Relaxed structures from a DFT study of P on Si's site in SiO2 (P3221)

They can include metastable forms, forms that only their symmetry keeps from distorting, and reference structures, such as a clean host or a free molecule. Many lattices were held, and may come from another functional. Learned potentials proposed many of the starting structures, and made any amorphous part.

A supercell with the defect (48 O, 1 P and 23 Si atoms, charge +1), relaxed in r2SCAN:
72
Lattice="0 -8.5203 -5.416 0 8.5203 -5.416 9.8384 0 -5.416" pbc="T T T"
O 8.163 0.647 -13.754
O 6.275 -1.108 -13.251
O 8.722 3.135 -13.267
Si 9.656 -4.241 -12.661
Si 7.258 -0.017 -12.615
Si 9.681 4.278 -12.646
O 8.728 -3.095 -12.003
O 8.74 5.411 -11.985
O 6.286 1.165 -11.937
O 5.734 3.55 -11.459
O 3.247 -0.621 -11.444
O 8.139 -0.601 -11.411
Si 3.771 -2.019 -10.826
Si 8.689 -2.006 -10.808
P 6.201 2.233 -10.84
Si 8.705 6.549 -10.836
O 7.674 -6.045 -10.194
O 5.237 -1.802 -10.181
O 2.763 2.508 -10.233
O 7.57 2.486 -10.21
O 5.226 1.755 -9.759
O 2.78 -2.535 -9.658
O 7.702 -2.518 -9.635
O 0.31 1.78 -9.65
O 7.716 6.078 -9.641
Si 3.73 2.015 -9.052
Si 8.683 -6.5 -9.02
Si 1.314 -2.259 -9.044
Si 6.236 -2.288 -9.008
Si 8.652 1.989 -9.024
Si 6.249 6.29 -9.011
O 0.759 -3.631 -8.403
O 3.283 0.618 -8.412
O 8.09 0.623 -8.414
O 5.754 4.893 -8.375
O 5.732 -3.683 -8.348
O 1.39 -1.134 -7.885
O 3.892 3.13 -7.918
O 8.7 3.153 -7.922
O 3.844 -5.46 -7.82
O 6.274 -1.169 -7.842
Si 4.757 -4.29 -7.229
Si 2.339 -0.006 -7.241
Si 7.198 -0.01 -7.212
Si 4.798 4.277 -7.225
O 1.356 -7.393 -6.582
O 6.258 1.14 -6.587
O 1.417 1.152 -6.602
O 3.836 5.407 -6.6
O 3.874 -3.178 -6.505
O 0.739 -4.893 -6.09
O 3.281 -0.639 -6.094
O 8.174 -0.591 -6.067
O 0.79 3.655 -6.076
O 5.695 3.642 -6.043
Si 1.28 -6.261 -5.435
Si 3.786 -1.998 -5.394
Si 6.208 2.25 -5.411
Si 1.294 2.266 -5.439
O 0.318 -1.753 -4.783
O 5.247 -1.745 -4.762
O 0.337 6.781 -4.806
O 2.719 2.495 -4.724
O 0.213 1.755 -4.341
O 2.777 -2.48 -4.233
O 5.207 1.749 -4.244
Si 1.307 -2.261 -3.607
Si 3.745 1.962 -3.6
O 0.769 -3.652 -2.996
O 3.238 0.577 -2.958
O 1.356 -1.167 -2.419
Si 2.3 -0.027 -1.783

A supercell with the defect (48 O, 1 P and 23 Si atoms, charge +1), relaxed in HSE06:
72
Lattice="0 -8.5203 -5.416 0 8.5203 -5.416 9.8384 0 -5.416" pbc="T T T"
O 8.17 0.659 -13.742
O 6.285 -1.098 -13.26
O 8.729 3.145 -13.277
Si 9.661 -4.242 -12.662
Si 7.267 -0.017 -12.615
Si 9.687 4.277 -12.645
O 8.737 -3.105 -11.995
O 8.748 5.399 -11.972
O 6.298 1.155 -11.928
O 3.255 -0.635 -11.455
O 5.739 3.539 -11.472
O 8.144 -0.614 -11.421
Si 3.768 -2.028 -10.826
Si 8.685 -2.013 -10.808
P 6.196 2.227 -10.841
Si 8.702 6.543 -10.835
O 7.659 -6.047 -10.18
O 5.223 -1.804 -10.169
O 2.747 2.512 -10.22
O 7.553 2.485 -10.194
O 5.207 1.753 -9.775
O 2.767 -2.536 -9.669
O 0.295 1.78 -9.661
O 7.702 6.08 -9.653
O 7.689 -2.521 -9.648
Si 3.724 2.021 -9.052
Si 8.68 -6.494 -9.02
Si 1.311 -2.254 -9.043
Si 6.233 -2.284 -9.009
Si 8.648 1.996 -9.025
Si 6.244 6.297 -9.01
O 0.764 -3.621 -8.393
O 3.285 0.631 -8.403
O 8.098 0.635 -8.404
O 5.759 4.906 -8.365
O 5.737 -3.671 -8.339
O 6.287 -1.161 -7.854
O 1.399 -1.126 -7.895
O 3.904 3.139 -7.929
O 8.707 3.163 -7.933
O 3.852 -5.448 -7.83
Si 4.765 -4.288 -7.229
Si 2.345 -0.006 -7.241
Si 7.208 -0.01 -7.212
Si 4.806 4.276 -7.226
O 1.368 -7.403 -6.569
O 1.426 1.141 -6.59
O 6.27 1.128 -6.576
O 3.845 5.394 -6.589
O 3.886 -3.186 -6.494
O 0.74 -4.907 -6.101
O 3.286 -0.652 -6.106
O 8.182 -0.604 -6.078
O 0.795 3.641 -6.089
O 5.703 3.629 -6.057
Si 1.276 -6.267 -5.434
Si 3.782 -2.003 -5.394
Si 6.204 2.244 -5.412
Si 1.289 2.259 -5.439
O 0.304 -1.752 -4.771
O 0.324 6.78 -4.793
O 5.231 -1.741 -4.748
O 2.701 2.495 -4.709
O 0.196 1.756 -4.354
O 5.19 1.752 -4.259
O 2.763 -2.481 -4.246
Si 1.304 -2.254 -3.608
Si 3.74 1.97 -3.599
O 0.772 -3.638 -2.985
O 3.247 0.59 -2.945
O 1.367 -1.156 -2.43
Si 2.31 -0.027 -1.783

A supercell with the defect (48 O, 1 P and 23 Si atoms, charge +1), relaxed in PBEsol:
72
Lattice="0 -8.5203 -5.416 0 8.5203 -5.416 9.8384 0 -5.416" pbc="T T T"
O 8.16 0.626 -13.774
O 6.26 -1.125 -13.233
O 8.706 3.122 -13.25
Si 9.647 -4.239 -12.663
Si 7.252 -0.019 -12.615
Si 9.673 4.28 -12.647
O 8.714 -3.077 -12.022
O 6.269 1.174 -11.956
O 8.725 5.429 -12.005
O 3.249 -0.597 -11.427
O 8.14 -0.578 -11.392
O 5.725 3.571 -11.442
Si 3.777 -2.01 -10.825
Si 8.696 -1.998 -10.807
P 6.201 2.238 -10.839
Si 8.71 6.557 -10.835
O 7.693 -6.033 -10.212
O 5.259 -1.791 -10.197
O 2.78 2.523 -10.248
O 7.587 2.493 -10.223
O 5.239 1.744 -9.739
O 2.801 -2.541 -9.64
O 7.724 -2.528 -9.619
O 0.329 1.771 -9.635
O 7.738 6.064 -9.624
Si 8.688 -6.506 -9.021
Si 1.318 -2.266 -9.044
Si 6.243 -2.297 -9.008
Si 3.728 2.008 -9.05
Si 8.655 1.98 -9.021
Si 6.254 6.28 -9.011
O 0.755 -3.656 -8.426
O 5.732 -3.707 -8.367
O 3.276 0.593 -8.431
O 8.087 0.599 -8.429
O 5.748 4.869 -8.395
O 1.371 -1.152 -7.861
O 3.871 3.114 -7.893
O 8.68 3.141 -7.903
O 3.824 -5.474 -7.804
O 6.259 -1.187 -7.821
Si 4.747 -4.29 -7.233
Si 2.328 -0.006 -7.239
Si 7.189 -0.011 -7.208
Si 4.788 4.278 -7.224
O 1.342 -7.378 -6.601
O 1.398 1.168 -6.623
O 6.24 1.155 -6.606
O 3.819 5.423 -6.617
O 3.856 -3.16 -6.526
O 0.736 -4.87 -6.073
O 3.278 -0.612 -6.072
O 0.784 3.679 -6.057
O 8.17 -0.567 -6.044
O 5.692 3.666 -6.025
Si 1.284 -6.252 -5.436
Si 3.792 -1.988 -5.393
Si 1.296 2.274 -5.44
Si 6.211 2.259 -5.411
O 0.341 -1.741 -4.799
O 5.27 -1.734 -4.781
O 0.357 6.795 -4.821
O 2.738 2.507 -4.743
O 0.231 1.744 -4.324
O 2.8 -2.49 -4.214
O 5.226 1.74 -4.227
Si 1.314 -2.268 -3.606
Si 3.748 1.956 -3.602
O 0.769 -3.674 -3.015
O 3.234 0.555 -2.979
O 1.341 -1.183 -2.398
Si 2.294 -0.027 -1.784

A supercell with the defect (48 O, 1 P and 23 Si atoms, charge +1), relaxed in RPBE:
72
Lattice="0 -8.5203 -5.416 0 8.5203 -5.416 9.8384 0 -5.416" pbc="T T T"
O 8.154 0.606 -13.795
O 6.241 -1.134 -13.223
O 8.694 3.108 -13.236
Si 9.646 -4.241 -12.659
Si 7.243 -0.02 -12.62
Si 9.663 4.279 -12.644
O 8.702 -3.07 -12.035
O 6.254 1.187 -11.97
O 8.704 5.433 -12.013
O 3.246 -0.576 -11.421
O 8.141 -0.562 -11.39
O 5.725 3.595 -11.426
Si 3.777 -1.998 -10.826
Si 8.7 -1.991 -10.811
P 6.21 2.248 -10.836
Si 8.707 6.558 -10.831
O 2.797 2.525 -10.257
O 7.712 -6.019 -10.227
O 5.271 -1.777 -10.211
O 7.614 2.5 -10.237
O 5.262 1.741 -9.717
O 2.815 -2.542 -9.627
O 7.737 -2.532 -9.612
O 0.344 1.759 -9.625
O 7.745 6.05 -9.61
Si 8.692 -6.513 -9.023
Si 1.32 -2.273 -9.041
Si 6.245 -2.297 -9.011
Si 3.731 1.999 -9.045
Si 8.669 1.97 -9.016
Si 6.251 6.27 -9.011
O 0.762 -3.676 -8.434
O 5.731 -3.718 -8.379
O 3.276 0.573 -8.44
O 8.099 0.579 -8.437
O 5.737 4.849 -8.406
O 3.847 3.102 -7.872
O 8.674 3.127 -7.885
O 3.813 -5.48 -7.798
O 1.353 -1.161 -7.846
O 6.245 -1.189 -7.813
Si 4.739 -4.287 -7.236
Si 2.317 -0.007 -7.237
Si 7.185 -0.009 -7.208
Si 4.773 4.277 -7.22
O 1.327 -7.363 -6.618
O 1.381 1.179 -6.637
O 6.232 1.17 -6.622
O 3.8 5.433 -6.626
O 3.835 -3.15 -6.546
O 0.741 -4.848 -6.053
O 3.27 -0.595 -6.055
O 8.164 -0.554 -6.027
O 0.78 3.696 -6.041
O 5.687 3.685 -6.009
Si 1.29 -6.246 -5.435
Si 3.789 -1.985 -5.394
Si 1.305 2.282 -5.44
Si 6.218 2.268 -5.413
O 0.354 -1.733 -4.812
O 5.279 -1.733 -4.795
O 2.765 2.518 -4.767
O 0.365 6.797 -4.827
O 0.261 1.735 -4.302
O 2.811 -2.505 -4.203
O 5.249 1.73 -4.214
Si 1.315 -2.274 -3.607
Si 3.757 1.951 -3.608
O 0.763 -3.688 -3.022
O 3.231 0.543 -2.996
O 1.325 -1.187 -2.392
Si 2.285 -0.022 -1.789
